Relaxed structures from a DFT study of O on C's site next to O on C's site in C (Fd-3m)

They can include metastable forms and reference structures, such as a clean host or a free molecule. Learned potentials proposed many of the starting structures, and made any amorphous part.

A periodic cell (C254O2, charge +2), relaxed in HSE06:
256
Lattice="-7.0913 7.0913 7.0913 7.0913 -7.0913 7.0913 7.0913 7.0913 -7.0913" pbc="T T T"
C 6.216 6.229 -6.2
C 7.115 5.33 -5.323
C 6.211 4.437 -4.427
C 7.995 6.144 -4.372
C 4.433 6.207 -4.434
C 3.548 3.548 -3.548
C 7.093 3.542 -3.542
C 5.322 5.32 -3.548
C 8.878 5.284 -3.511
C 3.547 7.093 -3.548
C 6.202 2.657 -2.657
C 4.433 4.433 -2.66
C 2.661 6.207 -2.661
C 6.211 6.2 -2.664
C 4.437 7.977 -2.666
C 2.66 9.754 -2.657
C 7.978 4.414 -2.641
C 3.539 1.778 -1.768
C 7.089 1.771 -1.771
C 5.317 3.545 -1.772
C 8.864 3.536 -1.763
C 3.548 5.321 -1.775
C 7.093 5.314 -1.769
C 1.775 7.093 -1.774
C 5.324 7.092 -1.778
C 3.549 8.865 -1.775
C 1.771 10.642 -1.767
C 2.635 0.882 -0.875
C 6.203 0.884 -0.884
C 4.428 2.657 -0.885
C 7.975 2.654 -0.881
C 11.512 2.665 -0.892
C 2.657 4.436 -0.891
C 6.202 4.43 -0.884
C 9.748 4.43 -0.881
C 0.887 6.209 -0.887
C 4.434 6.204 -0.89
C 7.977 6.202 -0.882
C 2.662 7.978 -0.889
C 0.888 9.753 -0.884
C 1.755 1.833 -0.061
C 3.534 0.005 0.024
C 5.317 1.771 0.002
C 8.862 1.771 0.002
C 12.389 1.782 -0.009
C 3.539 3.541 -0.005
C 7.089 3.544 0.002
C 10.631 3.548 0.002
C 1.773 5.323 -0.003
C 5.316 5.315 -0.001
C 8.862 5.318 0.004
C 0.002 7.094 0.002
C 3.548 7.091 -0.003
C 7.091 7.089 0
C 1.774 8.864 0
C 0.001 10.639 0.002
O 0.715 1.058 0.715
C 4.435 0.881 0.892
C 7.977 0.885 0.887
C 11.515 0.891 0.882
C 2.635 2.648 0.891
C 6.203 2.657 0.888
C 9.747 2.66 0.888
C 0.882 4.44 0.882
C 4.426 4.427 0.887
C 7.975 4.431 0.888
C -0.888 6.209 0.888
C 2.659 6.205 0.884
C 6.202 6.202 0.886
C 0.887 7.978 0.887
C 4.433 7.976 0.884
C 2.661 9.746 0.886
C -0.884 9.753 0.888
C 0.892 11.52 0.892
C 10.639 -1.77 1.771
C 5.326 -0.004 1.777
C 8.864 0.001 1.772
C 12.406 0.006 1.767
C 3.534 1.749 1.768
C -0.061 1.833 1.755
C 7.091 1.773 1.775
C 10.632 1.775 1.773
C 1.767 3.549 1.767
C 5.313 3.539 1.772
C 8.862 3.547 1.775
C -0.003 5.323 1.773
C 3.543 5.316 1.771
C 7.088 5.316 1.773
C -1.774 7.094 1.775
C 1.772 7.091 1.772
C 5.317 7.089 1.77
C 0 8.864 1.775
C 3.546 8.86 1.771
C -1.767 10.642 1.772
C 1.777 10.629 1.777
O 1.944 -0.171 1.944
C -0.876 0.882 2.635
C 0.891 2.648 2.635
C 9.752 -2.657 2.657
C 4.452 -0.895 2.668
C 7.98 -0.884 2.657
C 2.719 0.869 2.72
C 6.209 0.887 2.662
C 9.75 0.888 2.659
C 4.427 2.653 2.664
C 7.977 2.661 2.662
C -0.891 4.436 2.657
C 2.657 4.431 2.657
C 6.201 4.43 2.66
C -2.662 6.207 2.661
C 0.884 6.205 2.659
C 4.43 6.203 2.657
C 7.976 6.205 2.659
C -0.889 7.978 2.662
C 2.657 7.976 2.657
C 6.204 7.976 2.655
C 0.886 9.746 2.662
C 4.434 9.745 2.657
C -2.657 9.754 2.66
C 2.668 11.503 2.668
C 8.866 -1.767 3.54
C 0.024 0.005 3.534
C 7.095 0.001 3.546
C 1.768 1.749 3.534
C -1.768 1.778 3.539
C 5.322 1.771 3.55
C 8.864 1.776 3.548
C -3.548 3.548 3.548
C -0.005 3.541 3.539
C 3.543 3.542 3.544
C 7.09 3.548 3.549
C -1.776 5.321 3.548
C 1.77 5.316 3.543
C 5.316 5.316 3.543
C -3.548 7.093 3.548
C -0.003 7.091 3.548
C 3.54 7.089 3.54
C 7.089 7.091 3.541
C -1.776 8.865 3.549
C 1.771 8.861 3.546
C 5.316 8.862 3.54
C 5.329 -1.778 3.551
C 3.58 -0.014 3.58
C 3.551 10.626 3.551
C 9.748 -4.428 4.428
C 4.434 -2.661 4.434
C 7.977 -2.649 4.422
C 6.21 -0.884 4.434
C 0.892 0.881 4.435
C 7.98 0.889 4.433
C -0.885 2.657 4.428
C 2.664 2.653 4.427
C 6.207 2.662 4.434
C -2.66 4.433 4.433
C 0.887 4.427 4.426
C 4.431 4.431 4.431
C 7.978 4.438 4.437
C -4.434 6.207 4.433
C -0.89 6.204 4.434
C 2.657 6.203 4.43
C 6.201 6.207 4.428
C -2.666 7.977 4.437
C 0.884 7.976 4.433
C 4.422 7.978 4.422
C 2.657 9.745 4.434
C 2.668 -0.895 4.452
C 4.45 0.886 4.45
C 5.316 -3.543 5.316
C 8.863 -3.527 5.3
C 3.551 -1.778 5.329
C 7.093 -1.767 5.316
C 1.777 -0.004 5.326
C 5.328 0 5.328
C 0.001 1.771 5.317
C 3.549 1.771 5.322
C 7.093 1.775 5.32
C -1.773 3.545 5.317
C 1.771 3.539 5.313
C 5.319 3.547 5.319
C -3.548 5.32 5.322
C -0.001 5.315 5.316
C 3.543 5.316 5.316
C 7.086 5.325 5.323
C -1.778 7.092 5.325
C 1.77 7.089 5.317
C 5.3 7.092 5.3
C 3.54 8.862 5.316
C 7.964 -4.398 6.17
C 6.199 -2.649 6.199
C 4.434 -0.884 6.21
C -0.884 0.884 6.203
C 2.661 0.887 6.209
C 6.21 0.889 6.21
C -2.657 2.657 6.202
C 0.888 2.657 6.203
C 4.434 2.662 6.207
C -4.427 4.437 6.211
C -0.884 4.43 6.202
C 2.66 4.43 6.201
C 6.207 4.436 6.207
C -6.2 6.229 6.216
C -2.664 6.2 6.211
C 0.886 6.202 6.203
C 4.428 6.207 6.201
C 2.655 7.976 6.204
C 6.17 7.991 6.17
C 7.031 7.109 7.031
C 7.082 -3.525 7.082
C 5.316 -1.767 7.093
C 3.546 0.001 7.095
C -1.771 1.771 7.089
C 1.774 1.773 7.092
C 5.32 1.775 7.093
C -3.542 3.542 7.093
C 0.002 3.544 7.089
C 3.549 3.548 7.09
C -5.324 5.33 7.115
C -1.769 5.314 7.093
C 1.773 5.316 7.088
C 5.323 5.325 7.086
C 0 7.089 7.091
C 3.541 7.091 7.089
C 6.17 -4.398 7.964
C 4.422 -2.649 7.977
C 2.657 -0.884 7.98
C 0.887 0.885 7.977
C 4.433 0.889 7.98
C -0.881 2.654 7.975
C 2.662 2.661 7.978
C -2.641 4.414 7.978
C 0.888 4.431 7.975
C 4.437 4.438 7.979
C -4.372 6.144 7.995
C -0.882 6.202 7.977
C 2.659 6.205 7.976
C 5.3 -3.527 8.864
C 3.54 -1.767 8.866
C 1.772 0.001 8.864
C 0.002 1.771 8.862
C 3.548 1.776 8.864
C -1.763 3.536 8.864
C 1.775 3.547 8.862
C -3.512 5.284 8.878
C 0.003 5.318 8.863
C 4.428 -4.428 9.748
C 2.659 0.888 9.75
C 0.887 2.66 9.747
C -0.881 4.43 9.748
C 2.657 -2.657 9.752
C 1.77 -1.77 10.639
C 1.773 1.775 10.633
C 0.002 3.548 10.631
C 0.882 0.891 11.515
C -0.892 2.665 11.513
C 1.767 0.006 12.406
C -0.009 1.782 12.389

A periodic cell (C254O2, charge +1, net moment 1 μB), relaxed in HSE06:
256
Lattice="-7.0913 7.0913 7.0913 7.0913 -7.0913 7.0913 7.0913 7.0913 -7.0913" pbc="T T T"
C 6.202 6.218 -6.192
C 7.072 5.308 -5.301
C 6.202 7.965 -4.446
C 7.818 6.052 -4.279
C 5.305 5.314 -3.541
C 8.85 5.3 -3.527
C 7.072 7.074 -3.535
C 9.747 2.658 -2.659
C 4.424 4.429 -2.656
C 2.658 6.206 -2.658
C 4.429 7.977 -2.659
C 2.659 9.759 -2.652
C 7.976 4.409 -2.637
C 6.177 6.204 -2.639
C 3.542 1.777 -1.768
C 5.316 3.544 -1.772
C 8.861 3.534 -1.762
C 3.542 5.319 -1.77
C 7.085 5.314 -1.765
C 1.774 7.094 -1.771
C 5.305 7.089 -1.762
C 3.546 8.868 -1.772
C 1.774 10.65 -1.759
C 2.649 0.876 -0.874
C 4.433 2.657 -0.885
C 7.978 2.653 -0.881
C 11.512 2.665 -0.892
C 2.656 4.434 -0.887
C 6.201 4.43 -0.882
C 9.747 4.432 -0.885
C 0.888 6.207 -0.885
C 4.424 6.205 -0.879
C 7.976 6.203 -0.886
C 2.659 7.98 -0.884
C 6.204 7.975 -0.888
C 0.889 9.758 -0.879
C 1.763 1.82 -0.047
C 5.333 1.776 -0.003
C 8.863 1.77 0.002
C 12.386 1.78 -0.007
C 3.542 3.54 -0.004
C 7.094 3.546 0.003
C 10.63 3.55 0
C 1.772 5.321 0
C 5.314 5.316 0.002
C 0.003 7.094 0.003
C 3.542 7.092 0.004
C 7.09 7.09 -0.001
C 1.774 8.868 0.003
C 0.003 10.646 0.008
O 0.682 1.059 0.713
C 2.774 -0.885 0.904
C 4.463 0.892 0.881
C 7.981 0.885 0.887
C 11.511 0.889 0.884
C 2.649 2.647 0.897
C 6.213 2.662 0.888
C 9.747 2.661 0.887
C 0.883 4.436 0.884
C 4.43 4.429 0.89
C 7.978 4.434 0.888
C -0.888 6.207 0.887
C 2.657 6.205 0.888
C 6.203 6.204 0.887
C 0.887 7.979 0.888
C 4.432 7.978 0.886
C -0.888 9.752 0.889
C 2.66 9.754 0.889
C 0.888 11.537 0.905
O 2.132 -0.014 1.786
C 5.339 -0.002 1.774
C 8.864 0 1.773
C 12.397 0.002 1.771
C -0.065 1.819 1.758
C 3.586 1.781 1.772
C 7.098 1.775 1.775
C 10.63 1.776 1.774
C 1.771 3.543 1.767
C 8.863 3.549 1.775
C 5.328 3.551 1.774
C -0.002 5.32 1.772
C 3.544 5.316 1.772
C 7.093 5.321 1.774
C -1.774 7.092 1.773
C 1.771 7.092 1.773
C 5.317 7.091 1.772
C -0.001 8.865 1.774
C 3.545 8.865 1.772
C 1.774 10.64 1.778
C 0.895 2.635 2.63
C 2.66 -2.658 2.66
C 4.465 -0.896 2.668
C 7.981 -0.886 2.658
C 11.515 -0.888 2.661
C 2.774 0.868 2.657
C 6.217 0.889 2.662
C 9.748 0.889 2.662
C 4.452 2.669 2.659
C 7.981 2.664 2.664
C 11.516 2.663 2.659
C -0.889 4.432 2.655
C 2.66 4.428 2.657
C 6.21 4.437 2.661
C -2.66 6.206 2.66
C 0.886 6.204 2.657
C 4.431 6.204 2.658
C -0.888 7.977 2.66
C 2.657 7.978 2.657
C 0.884 9.75 2.661
C -0.914 11.503 2.66
C 3.545 -3.545 3.546
C 8.865 -1.77 3.543
C 7.098 0.002 3.548
C 10.633 0.001 3.546
C 1.78 1.728 3.508
C -1.775 1.775 3.541
C 5.332 1.775 3.55
C -3.548 3.55 3.549
C -0.002 3.533 3.535
C 3.55 3.541 3.541
C -1.772 5.319 3.546
C 1.772 5.314 3.541
C 5.319 5.318 3.545
C -3.547 7.092 3.548
C 0.001 7.09 3.543
C 3.54 7.09 3.54
C -1.777 8.862 3.548
C 1.772 8.864 3.544
C 5.315 8.864 3.541
C -0.006 10.629 3.55
C 5.335 -1.778 3.55
C 3.592 -0.008 3.568
C 8.865 1.778 3.551
C 7.095 3.552 3.552
C 9.747 -4.431 4.43
C 4.433 -2.658 4.431
C 7.977 -2.653 4.426
C 2.66 -0.888 4.431
C 6.214 -0.885 4.436
C 0.888 0.868 4.418
C 4.455 0.885 4.446
C 7.981 0.89 4.436
C 2.665 2.641 4.413
C -0.885 2.653 4.427
C 6.212 2.664 4.437
C -2.658 4.432 4.433
C 0.889 4.421 4.421
C 4.433 4.431 4.432
C 7.981 4.443 4.443
C -4.431 6.207 4.436
C -0.881 6.203 4.427
C 2.657 6.202 4.428
C 6.202 6.209 4.432
C -2.662 7.974 4.435
C 0.887 7.976 4.43
C 4.421 7.979 4.422
C -0.89 9.746 4.434
C 5.315 -3.543 5.316
C 8.863 -3.532 5.305
C 3.545 -1.773 5.318
C 7.094 -1.769 5.318
C 1.774 -0.005 5.315
C 5.331 0.001 5.327
C 0.003 1.765 5.309
C 3.551 1.767 5.316
C 7.096 1.778 5.324
C -1.771 3.544 5.316
C 1.774 3.532 5.305
C 5.321 3.548 5.32
C -3.541 5.323 5.323
C 0.003 5.312 5.312
C 3.543 5.315 5.314
C 7.089 5.329 5.331
C -5.321 7.097 5.321
C -1.763 7.09 5.313
C 1.772 7.088 5.315
C 5.298 7.092 5.302
C 0.002 8.861 5.318
C 3.539 8.864 5.314
C 7.968 -4.406 6.179
C 6.2 -2.652 6.201
C 4.433 -0.884 6.205
C 2.66 0.884 6.202
C 6.211 0.888 6.21
C -2.658 2.66 6.204
C 0.889 2.652 6.197
C 4.434 2.66 6.204
C -0.88 4.427 6.2
C 2.659 4.424 6.197
C 6.206 4.437 6.211
C -4.427 4.451 6.223
C -6.197 6.233 6.229
C -2.639 6.205 6.195
C 0.89 6.2 6.2
C 4.425 6.205 6.201
C -0.878 7.976 6.202
C 2.655 7.977 6.203
C 6.166 7.986 6.174
C 7.026 7.106 7.045
C 7.082 -3.531 7.086
C 1.772 -1.772 7.092
C 5.315 -1.768 7.091
C 3.545 0 7.09
C -1.771 1.772 7.09
C 1.774 1.77 7.087
C 5.32 1.774 7.092
C -3.54 3.548 7.097
C 0.005 3.54 7.086
C 3.546 3.544 7.087
C -1.759 5.314 7.089
C 1.773 5.313 7.086
C 5.317 5.323 7.089
C -5.311 5.356 7.136
C -3.505 7.092 7.083
C 0.006 7.089 7.089
C 3.539 7.09 7.088
C 6.166 -4.402 7.969
C 4.421 -2.65 7.977
C 2.657 -0.884 7.978
C 0.887 0.884 7.976
C 4.432 0.887 7.977
C -0.88 2.654 7.976
C 2.659 2.657 7.975
C -2.636 4.418 7.979
C 0.89 4.428 7.974
C 4.429 4.432 7.978
C -0.874 6.202 7.975
C 2.657 6.202 7.975
C 5.298 -3.529 8.864
C 3.54 -1.767 8.865
C 1.771 0 8.864
C 0.003 1.77 8.862
C 3.542 1.769 8.863
C -1.76 3.537 8.863
C 1.774 3.543 8.861
C 5.305 3.535 8.866
C -3.499 5.296 8.872
C 0.007 5.316 8.862
C 3.542 5.317 8.863
C -0.888 0.886 9.748
C 2.657 0.885 9.75
C -2.659 2.659 9.748
C 0.888 2.657 9.748
C -0.877 4.428 9.749
C 2.658 4.431 9.749
C 2.657 -2.655 9.753
C 0.886 -0.885 9.751
C 4.424 2.652 9.75
C 1.772 -1.768 10.642
C -0.002 0.001 10.636
C 1.772 1.772 10.635
C 0.003 3.546 10.633
C 3.542 3.543 10.637
C 0.883 0.889 11.52
C -0.892 2.663 11.516
C -0.009 1.778 12.395

A periodic cell (C254O2, net moment 2 μB), relaxed in r2SCAN:
256
Lattice="-7.1195 7.1195 7.1195 7.1195 -7.1195 7.1195 7.1195 7.1195 -7.1195" pbc="T T T"
C 7.086 5.329 -5.324
C 6.175 8 -4.431
C 7.838 6.086 -4.306
C 5.32 5.334 -3.554
C 8.878 5.33 -3.551
C 7.086 7.103 -3.549
C 5.312 8.896 -3.548
C 4.443 4.447 -2.668
C 8.008 4.432 -2.652
C 4.431 8.011 -2.659
C 2.665 9.8 -2.658
C 6.197 6.229 -2.648
C 5.346 3.562 -1.782
C 8.896 3.552 -1.772
C 3.557 5.343 -1.777
C 7.114 5.338 -1.773
C 1.778 7.122 -1.775
C 5.322 7.119 -1.767
C 3.551 8.904 -1.771
C 1.778 10.698 -1.762
C 2.703 0.906 -0.901
C 0.911 2.679 -0.9
C 4.469 2.676 -0.896
C 8.011 2.666 -0.887
C 11.552 2.674 -0.895
C 2.675 4.457 -0.892
C 6.232 4.452 -0.887
C 9.785 4.452 -0.891
C 0.891 6.229 -0.887
C 4.443 6.233 -0.882
C 2.665 8.013 -0.883
C 6.227 8.008 -0.892
C 0.89 9.8 -0.88
C 1.951 1.924 -0.144
C 14.115 0.011 0.014
C 5.364 1.786 -0.007
C 8.896 1.779 0.001
C 12.423 1.787 -0.008
C 0 3.552 0.003
C 3.591 3.582 -0.001
C 7.125 3.563 0.002
C 10.669 3.565 -0.001
C 1.781 5.338 0
C 5.346 5.348 0.003
C 0.002 7.12 0.003
C 3.555 7.121 0.006
C 1.779 8.905 0.005
C 0 10.691 0.008
C 2.793 -0.875 0.901
O 0.51 0.899 0.881
C 4.491 0.899 0.881
C 8.013 0.89 0.89
C 11.543 0.89 0.89
C 2.703 2.68 0.874
C 6.243 2.676 0.89
C 9.782 2.674 0.891
C 0.889 4.442 0.886
C 4.467 4.463 0.89
C 8.011 4.455 0.892
C -0.89 6.227 0.889
C 2.668 6.229 0.892
C 6.234 6.236 0.891
C 0.89 8.011 0.891
C 4.449 8.011 0.891
C -0.892 9.791 0.891
C 2.67 9.795 0.893
C 0.888 11.588 0.91
O 2.16 -0.009 1.789
C 5.365 0.001 1.779
C 8.896 0 1.779
C 12.418 -0.009 1.789
C -0.124 1.765 1.769
C 3.614 1.799 1.77
C 7.128 1.785 1.783
C 10.664 1.783 1.783
C 1.781 3.54 1.76
C 5.357 3.571 1.781
C 8.897 3.566 1.784
C 0 5.334 1.776
C 3.562 5.338 1.778
C 7.124 5.346 1.783
C 1.779 7.118 1.778
C 5.34 7.121 1.781
C 0.001 8.9 1.778
C 3.56 8.902 1.78
C 1.78 10.687 1.783
C 0.887 2.619 2.62
C 2.669 -2.662 2.667
C 4.485 -0.897 2.677
C 8.012 -0.889 2.668
C 11.544 -0.896 2.676
C 2.793 0.879 2.655
C 6.244 0.893 2.673
C 9.781 0.893 2.674
C 4.476 2.682 2.666
C 8.012 2.678 2.677
C 11.552 2.674 2.674
C -0.894 4.443 2.663
C 2.669 4.438 2.661
C 6.238 4.458 2.674
C 0.89 6.224 2.664
C 4.449 6.23 2.67
C -0.886 8.008 2.664
C 2.667 8.009 2.666
C 0.889 9.791 2.669
C -0.922 11.547 2.671
C 1.782 1.731 3.509
C -0.004 3.534 3.538
C 1.779 5.329 3.55
C 3.559 -3.556 3.559
C 5.357 -1.784 3.564
C 8.897 -1.776 3.556
C 3.609 -0.002 3.577
C 7.127 0.002 3.563
C 10.665 0.001 3.566
C 5.356 1.785 3.563
C 8.896 1.787 3.568
C 3.565 3.554 3.551
C 7.124 3.571 3.571
C 10.672 3.566 3.566
C -1.779 5.337 3.558
C 5.341 5.341 3.562
C -3.558 7.121 3.561
C 0.004 7.116 3.553
C 3.553 7.119 3.554
C -1.774 8.896 3.551
C 1.779 8.9 3.556
C 5.338 8.9 3.56
C -0.006 10.672 3.561
C 4.452 -2.669 4.449
C 8.013 -2.662 4.442
C 2.669 -0.887 4.442
C 0.888 0.87 4.43
C 2.673 2.648 4.424
C -0.895 2.661 4.444
C 0.891 4.431 4.432
C 4.449 4.448 4.448
C -0.882 6.225 4.441
C 2.666 6.223 4.442
C -2.652 8.01 4.436
C 0.892 8.007 4.444
C 4.436 8.009 4.442
C -0.887 9.786 4.447
C 2.665 9.79 4.447
C 6.23 -4.45 4.453
C 6.239 -0.891 4.455
C 9.783 -0.888 4.453
C 4.474 0.888 4.461
C 8.011 0.895 4.456
C 6.237 2.676 4.455
C -2.671 4.451 4.451
C 8.01 4.468 4.468
C -4.451 6.238 4.461
C 6.225 6.237 4.456
C 7.12 -5.343 5.347
C 5.337 -3.56 5.34
C 8.9 -3.542 5.322
C 3.559 -1.779 5.335
C 7.124 -1.78 5.342
C 1.78 -0.003 5.332
C 5.353 0 5.347
C 0 1.772 5.328
C 3.564 1.773 5.333
C 7.123 1.786 5.347
C 1.778 3.542 5.321
C -1.779 3.558 5.337
C 5.34 3.562 5.341
C -3.555 5.349 5.345
C 0.004 5.329 5.328
C 3.552 5.334 5.333
C -1.762 7.118 5.328
C 1.778 7.115 5.333
C 5.314 7.121 5.328
C -3.528 8.9 5.317
C 0.006 8.897 5.336
C 3.549 8.901 5.334
C 7.116 5.361 5.365
C -5.338 7.139 5.359
C 6.23 -2.674 6.23
C 0.889 -0.889 6.228
C 4.451 -0.89 6.229
C 2.67 0.887 6.223
C 6.235 0.891 6.235
C -2.671 2.672 6.231
C 0.89 2.66 6.219
C 4.448 2.668 6.227
C -0.883 4.444 6.223
C 2.665 4.438 6.218
C 6.224 4.456 6.238
C -2.643 6.233 6.217
C 0.892 6.222 6.221
C 4.432 6.225 6.226
C -0.876 8.009 6.223
C 2.662 8.008 6.225
C 6.18 8.012 6.212
C -4.446 4.475 6.251
C -6.233 6.279 6.28
C 1.779 -1.776 7.119
C 5.338 -1.781 7.119
C 0.001 0.002 7.119
C 3.56 -0.001 7.117
C -1.779 1.78 7.119
C 1.779 1.775 7.114
C 5.34 1.78 7.119
C -3.556 3.566 7.126
C 0.004 3.553 7.113
C 3.551 3.551 7.115
C -1.763 5.336 7.114
C 1.777 5.331 7.112
C 5.312 5.327 7.123
C -3.506 7.129 7.101
C 0.008 7.116 7.114
C 3.545 7.117 7.116
C -5.337 5.39 7.168
C 6.18 -4.432 8.007
C 4.436 -2.662 8.009
C 2.667 -0.887 8.009
C 0.89 0.889 8.008
C 4.449 0.888 8.008
C -0.884 2.664 8.008
C 2.665 2.663 8.005
C -2.645 4.438 8.011
C 0.891 4.443 8.005
C 4.431 4.438 8.008
C -0.876 6.226 8.006
C 2.661 6.225 8.006
C 6.175 6.211 8.018
C 5.314 -3.548 8.897
C 3.553 -1.774 8.9
C 1.779 0.001 8.9
C 5.34 -0.001 8.897
C 0.002 1.777 8.899
C 3.555 1.774 8.898
C 5.322 3.546 8.899
C -1.767 3.552 8.899
C 1.778 3.554 8.897
C -3.51 5.323 8.902
C 0.007 5.336 8.897
C 3.545 5.333 8.899
C 2.666 -2.663 9.795
C 0.89 -0.885 9.794
C 4.449 -0.89 9.789
C -0.89 0.891 9.791
C 2.668 0.888 9.79
C -2.668 2.671 9.789
C 0.891 2.666 9.789
C 4.443 2.661 9.785
C -0.88 4.444 9.79
C 2.664 4.446 9.787
C 1.779 -1.77 10.69
C 0 0.003 10.685
C 1.781 1.779 10.68
C 0.004 3.558 10.68
C 3.557 3.557 10.676
C 0.889 0.894 11.577
C 2.675 2.671 11.562
